Relaxed structures from a DFT study of H at the Σ5 (001) twist grain boundary in fcc Cu

They can include metastable forms and reference structures, such as a clean host or a free molecule. Learned potentials proposed many of the starting structures, and made any amorphous part.

A periodic cell (Cu150H), relaxed in r2SCAN with the first 20 atoms held:
151
Lattice="5.6536 5.6536 0 -5.6536 5.6536 0 -2.8221 -0.5261 27.4167" pbc="T T T"
Cu 0.778 2.521 0.184
Cu -0.217 4.824 0.183
Cu -3.695 6.005 0.18
Cu 1.959 6.004 0.18
Cu -1.391 6.999 0.187
Cu 4.263 6.999 0.187
Cu 0.778 8.175 0.184
Cu -0.217 10.479 0.183
Cu -1.39 2.632 25.441
Cu -3.695 3.625 25.447
Cu -5.87 4.803 25.442
Cu -0.216 4.804 25.442
Cu -4.876 7.107 25.445
Cu 0.778 7.106 25.445
Cu -1.39 8.286 25.441
Cu -3.695 9.279 25.447
Cu -2.543 0.307 25.665
Cu -2.543 5.96 25.665
Cu -5.37 3.142 27.379
Cu 0.284 3.142 27.379
Cu -0.872 3.119 1.92
Cu -4.215 4.23 1.919
Cu 1.439 4.23 1.919
Cu -1.988 5.346 1.919
Cu 3.666 5.346 1.919
Cu -3.099 7.656 1.921
Cu 2.554 7.656 1.92
Cu -0.873 8.773 1.921
Cu 0.286 0.847 1.983
Cu 0.285 6.501 1.983
Cu -1.419 1.415 3.722
Cu 0.85 2.554 3.723
Cu -2.542 3.676 3.732
Cu 3.112 3.677 3.733
Cu -0.282 4.798 3.722
Cu -3.665 5.936 3.724
Cu 1.989 5.936 3.723
Cu -1.418 7.069 3.723
Cu 0.851 8.207 3.723
Cu -0.281 10.453 3.721
Cu 0.285 0.85 5.504
Cu -0.844 3.111 5.516
Cu -4.238 4.246 5.516
Cu 1.416 4.246 5.516
Cu -1.974 5.372 5.516
Cu 3.681 5.373 5.515
Cu 0.285 6.502 5.505
Cu -3.108 7.637 5.514
Cu 2.547 7.635 5.514
Cu -0.842 8.766 5.515
Cu -1.408 1.415 7.299
Cu 0.851 2.549 7.3
Cu -2.539 3.678 7.301
Cu -0.278 4.809 7.31
Cu -3.675 5.944 7.3
Cu 1.982 5.942 7.299
Cu -1.408 7.068 7.295
Cu 0.853 8.199 7.299
Cu -2.535 9.335 7.301
Cu -0.277 10.466 7.309
Cu -0.845 3.107 9.097
Cu -4.23 4.244 9.085
Cu 1.427 4.245 9.087
Cu -1.982 5.382 9.089
Cu 3.677 5.379 9.097
Cu -5.364 6.518 9.1
Cu 0.286 6.512 9.091
Cu -3.1 7.641 9.079
Cu 2.55 7.636 9.087
Cu -0.841 8.757 9.09
Cu -5.924 4.799 10.832
Cu -0.282 4.81 10.835
Cu -1.431 1.431 10.893
Cu 0.895 2.555 10.889
Cu -2.557 3.676 10.885
Cu -3.659 5.972 10.891
Cu 1.984 5.955 10.887
Cu -1.431 7.086 10.897
Cu 0.88 8.189 10.895
Cu -2.537 9.314 10.899
Cu -4.252 4.316 12.64
Cu 1.403 4.323 12.64
Cu -1.956 5.318 12.639
Cu -5.39 6.474 12.632
Cu 0.218 6.483 12.639
Cu -0.763 8.785 12.648
H -1.44 1.531 12.738
Cu -0.758 3.162 12.654
Cu 3.701 5.287 12.656
Cu -3.167 2.002 12.873
Cu -3.104 7.647 12.862
Cu -5.936 4.808 14.597
Cu -0.291 4.826 14.586
Cu -1.45 2.509 14.832
Cu -3.623 3.674 14.814
Cu 2.028 3.666 14.807
Cu -2.618 5.972 14.802
Cu 3.014 5.959 14.825
Cu -4.785 7.146 14.817
Cu 0.85 7.157 14.804
Cu -1.451 8.15 14.807
Cu -0.849 0.837 16.54
Cu 0.264 3.148 16.544
Cu -1.966 4.271 16.548
Cu -4.272 5.378 16.546
Cu 1.369 5.377 16.55
Cu -0.849 6.497 16.543
Cu 0.262 8.802 16.549
Cu -1.967 9.916 16.544
Cu -3.123 1.994 16.604
Cu -3.116 7.649 16.609
Cu -1.414 2.562 18.341
Cu -3.684 3.698 18.343
Cu 1.967 3.699 18.342
Cu -2.551 5.947 18.343
Cu 3.101 5.944 18.34
Cu -4.823 7.083 18.342
Cu 0.831 7.084 18.343
Cu -1.413 8.217 18.346
Cu -5.945 4.823 18.351
Cu -0.293 4.821 18.354
Cu -0.856 0.867 20.128
Cu -3.117 1.996 20.118
Cu -5.376 3.128 20.139
Cu 0.277 3.127 20.137
Cu -1.985 4.256 20.129
Cu -4.247 5.388 20.128
Cu 1.407 5.388 20.129
Cu -0.856 6.521 20.129
Cu -3.118 7.65 20.119
Cu -1.984 9.91 20.128
Cu -2.549 0.302 21.904
Cu -1.426 2.561 21.914
Cu -3.67 3.692 21.914
Cu -5.941 4.832 21.915
Cu -0.287 4.831 21.915
Cu -2.55 5.955 21.904
Cu -4.809 7.078 21.913
Cu 0.845 7.079 21.914
Cu -1.426 8.215 21.915
Cu -3.67 9.347 21.914
Cu -5.372 3.128 23.649
Cu 0.282 3.128 23.649
Cu -3.103 1.973 23.712
Cu -1.991 4.284 23.711
Cu -4.217 5.399 23.712
Cu 1.437 5.4 23.712
Cu -6.528 6.511 23.71
Cu -0.875 6.511 23.71
Cu -3.103 7.627 23.712
Cu -1.991 9.937 23.711

A slab (Cu150H), relaxed in r2SCAN with the first 20 atoms held:
151
Lattice="5.6536 5.6536 0 -5.6536 5.6536 0 0 0 38.16" pbc="T T F"
Cu 0.785 1.468 17.111
Cu -1.386 2.646 17.111
Cu 1.963 3.638 17.111
Cu -0.207 4.817 17.111
Cu 0.785 7.121 17.111
Cu -1.386 8.3 17.111
Cu 1.963 9.292 17.111
Cu -0.207 10.47 17.111
Cu -2.538 5.969 17.332
Cu 3.116 5.969 17.332
Cu 0.289 3.142 19.046
Cu 0.289 8.796 19.046
Cu -3.035 4.294 19.266
Cu 2.619 4.294 19.266
Cu -0.863 5.473 19.266
Cu 4.791 5.473 19.266
Cu -4.213 6.466 19.266
Cu 1.441 6.465 19.266
Cu -2.042 7.644 19.266
Cu 3.612 7.644 19.266
Cu 0.854 1.446 6.492
Cu -1.408 2.577 6.492
Cu -3.668 3.708 6.493
Cu 1.985 3.708 6.492
Cu -0.277 4.838 6.492
Cu -2.538 5.969 6.493
Cu 3.115 5.969 6.492
Cu 0.855 7.099 6.493
Cu -1.407 8.23 6.493
Cu -0.277 10.492 6.493
Cu -0.842 0.881 8.223
Cu 0.289 3.142 8.223
Cu -1.972 4.272 8.223
Cu 3.681 4.272 8.223
Cu -4.235 5.404 8.223
Cu 1.42 5.403 8.223
Cu -0.841 6.534 8.223
Cu -3.103 7.666 8.223
Cu 2.55 7.665 8.223
Cu 0.289 8.796 8.223
Cu 0.853 1.447 10.015
Cu -1.407 2.578 10.016
Cu -3.669 3.707 10.016
Cu 1.984 3.707 10.016
Cu -0.275 4.837 10.016
Cu -2.538 5.969 10.014
Cu 3.115 5.969 10.014
Cu 0.853 7.101 10.016
Cu -1.407 8.231 10.016
Cu -0.276 10.491 10.016
Cu -0.842 0.882 11.799
Cu 0.289 3.142 11.809
Cu -1.971 4.273 11.799
Cu 3.683 4.273 11.799
Cu -4.235 5.402 11.798
Cu 1.42 5.402 11.799
Cu -0.842 6.535 11.798
Cu -3.105 7.665 11.798
Cu 2.549 7.665 11.799
Cu 0.289 8.796 11.809
Cu 0.855 1.438 13.584
Cu -1.416 2.576 13.584
Cu -3.661 3.708 13.584
Cu 1.993 3.708 13.584
Cu -0.277 4.846 13.585
Cu -2.538 5.969 13.573
Cu 3.116 5.969 13.574
Cu 0.854 7.092 13.584
Cu -1.416 8.23 13.583
Cu -0.277 10.5 13.585
Cu 0.289 3.142 15.318
Cu 0.289 8.795 15.318
Cu -0.868 0.871 15.382
Cu -1.982 4.298 15.381
Cu 3.672 4.298 15.382
Cu -4.208 5.413 15.382
Cu 1.445 5.413 15.381
Cu -0.867 6.525 15.382
Cu -3.094 7.64 15.382
Cu 2.559 7.64 15.382
Cu -0.267 1.471 20.999
Cu 1.961 2.586 21
Cu -1.383 3.699 21
Cu -4.809 4.813 20.998
Cu 0.845 4.813 20.999
Cu -0.267 7.125 20.998
Cu 1.96 8.24 21
Cu -1.383 9.351 21
Cu -2.537 5.97 21.062
Cu 3.116 5.968 21.063
Cu -1.972 2.019 22.8
Cu 0.288 3.143 22.809
Cu -3.105 4.266 22.8
Cu 2.549 4.264 22.8
Cu -0.833 5.403 22.8
Cu 4.821 5.403 22.8
Cu -4.243 6.534 22.8
Cu 1.411 6.534 22.799
Cu -1.972 7.672 22.803
Cu 0.289 8.796 22.81
Cu -0.279 1.446 24.588
Cu 1.983 2.576 24.59
Cu -1.408 3.708 24.588
Cu -4.799 4.838 24.594
Cu 0.855 4.838 24.594
Cu -2.54 5.968 24.579
Cu 3.115 5.969 24.577
Cu -0.277 7.098 24.59
Cu 1.984 8.229 24.588
Cu -1.406 9.363 24.59
Cu -1.974 2.01 26.373
Cu 0.288 3.143 26.376
Cu -3.103 4.274 26.375
Cu 2.555 4.272 26.375
Cu -0.848 5.407 26.375
Cu 4.811 5.404 26.374
Cu -4.232 6.538 26.375
Cu 1.42 6.532 26.375
Cu -1.974 7.664 26.37
Cu 0.286 8.791 26.377
Cu -0.267 1.445 28.159
Cu 1.993 2.585 28.171
Cu -1.408 3.717 28.16
Cu -4.8 4.838 28.162
Cu 0.854 4.838 28.161
Cu -2.549 5.977 28.171
Cu 3.115 5.959 28.161
Cu -0.286 7.09 28.171
Cu 1.975 8.23 28.16
Cu -1.398 9.353 28.17
Cu -1.972 2.011 29.891
Cu 0.292 3.146 29.952
Cu -3.109 4.275 29.952
Cu 2.56 4.291 29.978
Cu -0.853 5.384 29.977
Cu 4.816 5.4 29.953
Cu -4.253 6.545 29.979
Cu 1.415 6.53 29.953
Cu -1.973 7.665 29.964
Cu 0.307 8.785 29.978
Cu -0.296 1.452 31.725
Cu 1.981 2.579 31.693
Cu -1.413 3.688 31.721
Cu -4.8 4.838 31.691
Cu 0.854 4.839 31.692
Cu -2.54 5.964 31.694
Cu 3.121 5.989 31.721
Cu -0.273 7.097 31.693
Cu 2.003 8.224 31.724
Cu -1.405 9.366 31.695
H -1.972 2.011 32.319

A slab (Cu150H), relaxed in r2SCAN with the first 20 atoms held:
151
Lattice="5.6536 5.6536 0 -5.6536 5.6536 0 0 0 38.16" pbc="T T F"
Cu 0.785 1.468 17.111
Cu -1.386 2.646 17.111
Cu 1.963 3.638 17.111
Cu -0.207 4.817 17.111
Cu 0.785 7.121 17.111
Cu -1.386 8.3 17.111
Cu 1.963 9.292 17.111
Cu -0.207 10.47 17.111
Cu -2.538 5.969 17.332
Cu 3.116 5.969 17.332
Cu 0.289 3.142 19.046
Cu 0.289 8.796 19.046
Cu -3.035 4.294 19.266
Cu 2.619 4.294 19.266
Cu -0.863 5.473 19.266
Cu 4.791 5.473 19.266
Cu -4.213 6.466 19.266
Cu 1.441 6.465 19.266
Cu -2.042 7.644 19.266
Cu 3.612 7.644 19.266
H 0.293 3.148 5.876
Cu 0.853 1.47 6.46
Cu -1.385 2.588 6.459
Cu -3.66 3.715 6.49
Cu 1.971 3.708 6.46
Cu -0.267 4.826 6.459
Cu -2.533 5.975 6.491
Cu 3.12 5.975 6.493
Cu 0.861 7.101 6.49
Cu -1.407 8.233 6.49
Cu -0.274 10.501 6.49
Cu -0.842 0.883 8.228
Cu -1.971 4.283 8.227
Cu 3.668 4.266 8.204
Cu -4.241 5.427 8.203
Cu 1.428 5.412 8.228
Cu -0.825 6.522 8.203
Cu -3.095 7.666 8.227
Cu 2.573 7.682 8.203
Cu 0.294 8.801 8.216
Cu 0.294 3.147 8.286
Cu 0.858 1.442 10.017
Cu -1.411 2.581 10.018
Cu -3.672 3.72 10.007
Cu 1.998 3.711 10.018
Cu -0.272 4.851 10.017
Cu -2.534 5.973 10.014
Cu 3.12 5.973 10.013
Cu 0.866 7.112 10.007
Cu -1.395 8.227 10.007
Cu -0.28 10.488 10.008
Cu -0.839 0.885 11.796
Cu 0.292 3.145 11.81
Cu -1.968 4.277 11.797
Cu 3.688 4.272 11.795
Cu -4.234 5.404 11.796
Cu 1.423 5.406 11.796
Cu -0.835 6.541 11.795
Cu -3.101 7.668 11.797
Cu 2.551 7.672 11.795
Cu 0.292 8.799 11.81
Cu 0.857 1.44 13.585
Cu -1.413 2.579 13.585
Cu -3.658 3.711 13.582
Cu 1.995 3.71 13.585
Cu -0.275 4.848 13.585
Cu -2.536 5.971 13.569
Cu 3.118 5.971 13.568
Cu 0.858 7.093 13.582
Cu -1.414 8.231 13.582
Cu -0.276 10.502 13.582
Cu 0.289 3.143 15.319
Cu 0.29 8.796 15.316
Cu -0.867 0.872 15.381
Cu -1.982 4.3 15.382
Cu 3.673 4.299 15.381
Cu -4.208 5.414 15.38
Cu 1.446 5.415 15.381
Cu -0.866 6.526 15.38
Cu -3.093 7.64 15.381
Cu 2.56 7.64 15.38
Cu -0.268 1.47 21.001
Cu 1.96 2.586 21.002
Cu -1.384 3.698 21.002
Cu -4.81 4.813 21
Cu 0.844 4.813 21.001
Cu -0.268 7.124 21
Cu 1.96 8.239 21
Cu -1.383 9.351 21.001
Cu -2.538 5.968 21.065
Cu 3.115 5.968 21.064
Cu -1.973 2.018 22.803
Cu 0.287 3.141 22.813
Cu -3.106 4.263 22.803
Cu 2.548 4.264 22.803
Cu -0.835 5.402 22.803
Cu 4.819 5.401 22.802
Cu -4.244 6.533 22.803
Cu 1.41 6.534 22.802
Cu -1.973 7.672 22.803
Cu 0.288 8.794 22.812
Cu -0.28 1.444 24.594
Cu 1.983 2.573 24.594
Cu -1.409 3.707 24.594
Cu -4.8 4.836 24.594
Cu 0.854 4.836 24.594
Cu -2.54 5.967 24.583
Cu 3.114 5.967 24.583
Cu -0.28 7.098 24.594
Cu 1.982 8.227 24.594
Cu -1.409 9.36 24.594
Cu -1.977 2.008 26.38
Cu 0.286 3.139 26.381
Cu -3.104 4.271 26.38
Cu 2.549 4.271 26.38
Cu -0.845 5.402 26.38
Cu 4.808 5.402 26.38
Cu -4.236 6.531 26.38
Cu 1.418 6.53 26.38
Cu -1.977 7.661 26.38
Cu 0.286 8.793 26.382
Cu -0.28 1.442 28.172
Cu 1.982 2.573 28.172
Cu -1.41 3.704 28.172
Cu -4.802 4.835 28.172
Cu 0.852 4.835 28.172
Cu -2.541 5.966 28.173
Cu 3.113 5.966 28.173
Cu -0.279 7.096 28.172
Cu 1.982 8.227 28.172
Cu -1.41 9.358 28.172
Cu -1.975 2.008 29.971
Cu 0.286 3.139 29.97
Cu -3.107 4.269 29.971
Cu 2.547 4.269 29.971
Cu -0.845 5.399 29.971
Cu 4.809 5.4 29.971
Cu -4.237 6.531 29.971
Cu 1.416 6.531 29.971
Cu -1.975 7.662 29.971
Cu 0.286 8.792 29.97
Cu -0.279 1.442 31.705
Cu 1.982 2.573 31.705
Cu -1.41 3.704 31.705
Cu -4.803 4.834 31.705
Cu 0.851 4.835 31.705
Cu -2.541 5.965 31.704
Cu 3.113 5.965 31.705
Cu -0.279 7.096 31.705
Cu 1.982 8.227 31.705
Cu -1.41 9.357 31.705

A slab (Cu150H), relaxed in r2SCAN with the first 20 atoms held:
151
Lattice="5.6536 5.6536 0 -5.6536 5.6536 0 0 0 38.16" pbc="T T F"
Cu 0.785 1.468 17.111
Cu -1.386 2.646 17.111
Cu 1.963 3.638 17.111
Cu -0.207 4.817 17.111
Cu 0.785 7.121 17.111
Cu -1.386 8.3 17.111
Cu 1.963 9.292 17.111
Cu -0.207 10.47 17.111
Cu -2.538 5.969 17.332
Cu 3.116 5.969 17.332
Cu 0.289 3.142 19.046
Cu 0.289 8.796 19.046
Cu -3.035 4.294 19.266
Cu 2.619 4.294 19.266
Cu -0.863 5.473 19.266
Cu 4.791 5.473 19.266
Cu -4.213 6.466 19.266
Cu 1.441 6.465 19.266
Cu -2.042 7.644 19.266
Cu 3.612 7.644 19.266
Cu 0.854 1.446 6.489
Cu -1.407 2.576 6.489
Cu -3.669 3.708 6.489
Cu 1.985 3.708 6.489
Cu -0.277 4.838 6.489
Cu -2.538 5.969 6.489
Cu 3.116 5.969 6.489
Cu 0.854 7.1 6.489
Cu -1.408 8.23 6.489
Cu -0.277 10.492 6.489
Cu -0.842 0.881 8.22
Cu 0.289 3.142 8.22
Cu -1.972 4.273 8.22
Cu 3.681 4.272 8.22
Cu -4.235 5.404 8.22
Cu 1.419 5.403 8.22
Cu -0.842 6.535 8.22
Cu -3.104 7.666 8.22
Cu 2.55 7.665 8.22
Cu 0.289 8.796 8.22
Cu 0.853 1.447 10.014
Cu -1.407 2.578 10.013
Cu -3.67 3.707 10.013
Cu 1.984 3.707 10.013
Cu -0.276 4.838 10.014
Cu -2.538 5.969 10.012
Cu 3.116 5.969 10.012
Cu 0.853 7.101 10.013
Cu -1.407 8.232 10.013
Cu -0.276 10.491 10.014
Cu -0.842 0.882 11.797
Cu 0.289 3.142 11.807
Cu -1.972 4.273 11.797
Cu 3.682 4.273 11.797
Cu -4.234 5.402 11.797
Cu 1.42 5.402 11.797
Cu -0.842 6.536 11.797
Cu -3.105 7.665 11.797
Cu 2.549 7.665 11.797
Cu 0.289 8.796 11.807
Cu 0.855 1.438 13.583
Cu -1.415 2.577 13.583
Cu -3.661 3.708 13.583
Cu 1.993 3.708 13.583
Cu -0.277 4.846 13.582
Cu -2.538 5.969 13.573
Cu 3.115 5.969 13.573
Cu 0.854 7.092 13.583
Cu -1.416 8.23 13.583
Cu -0.277 10.5 13.583
Cu 0.288 3.142 15.318
Cu 0.288 8.796 15.318
Cu -0.867 0.871 15.381
Cu -1.982 4.298 15.381
Cu 3.671 4.298 15.381
Cu -4.209 5.413 15.381
Cu 1.444 5.413 15.381
Cu -0.867 6.525 15.381
Cu -3.094 7.64 15.381
Cu 2.56 7.64 15.381
Cu -0.267 1.472 21.001
Cu 1.961 2.587 21.001
Cu -1.382 3.699 21.001
Cu -4.808 4.814 21.001
Cu 0.844 4.814 21
Cu -0.267 7.124 21.001
Cu 1.961 8.24 21
Cu -1.382 9.351 21.002
Cu -2.537 5.969 21.064
Cu 3.116 5.969 21.065
Cu -1.972 2.021 22.803
Cu 0.29 3.143 22.814
Cu -3.103 4.265 22.803
Cu 2.55 4.265 22.803
Cu -0.833 5.404 22.807
Cu 4.821 5.404 22.802
Cu -4.241 6.537 22.803
Cu 1.412 6.536 22.803
Cu -1.971 7.673 22.804
Cu 0.291 8.796 22.813
Cu -0.276 1.447 24.593
Cu 1.986 2.577 24.599
Cu -1.407 3.709 24.595
Cu -4.797 4.839 24.593
Cu 0.858 4.838 24.595
Cu -2.538 5.971 24.585
Cu 3.118 5.97 24.582
Cu -0.275 7.102 24.595
Cu 1.986 8.23 24.599
Cu -1.405 9.364 24.592
Cu -1.972 2.013 26.381
Cu 0.287 3.146 26.384
Cu -3.098 4.28 26.382
Cu 2.554 4.275 26.381
Cu -0.841 5.406 26.377
Cu 4.813 5.406 26.38
Cu -4.231 6.536 26.381
Cu 1.421 6.53 26.382
Cu -1.968 7.664 26.382
Cu 0.291 8.797 26.383
Cu -0.274 1.458 28.168
Cu 1.988 2.579 28.17
Cu -1.415 3.718 28.179
Cu -4.787 4.84 28.168
Cu 0.849 4.831 28.179
Cu -2.527 5.98 28.181
Cu 3.108 5.971 28.169
Cu -0.264 7.093 28.178
Cu 1.988 8.232 28.171
Cu -1.405 9.353 28.169
Cu 4.815 5.405 29.902
Cu -1.974 2.017 29.963
Cu 0.281 3.126 29.988
Cu -3.119 4.286 29.989
Cu 2.549 4.27 29.964
Cu -0.839 5.405 29.975
Cu -4.228 6.542 29.963
Cu 1.441 6.525 29.989
Cu -1.958 7.686 29.988
Cu 0.297 8.794 29.963
Cu -0.279 1.429 31.734
Cu 1.988 2.579 31.704
Cu -1.407 3.705 31.706
Cu -4.816 4.846 31.737
Cu 0.861 4.838 31.705
Cu -2.539 5.973 31.705
Cu 3.139 5.965 31.737
Cu -0.271 7.107 31.706
Cu 1.988 8.233 31.703
Cu -1.398 9.383 31.734
H 4.817 5.407 32.333
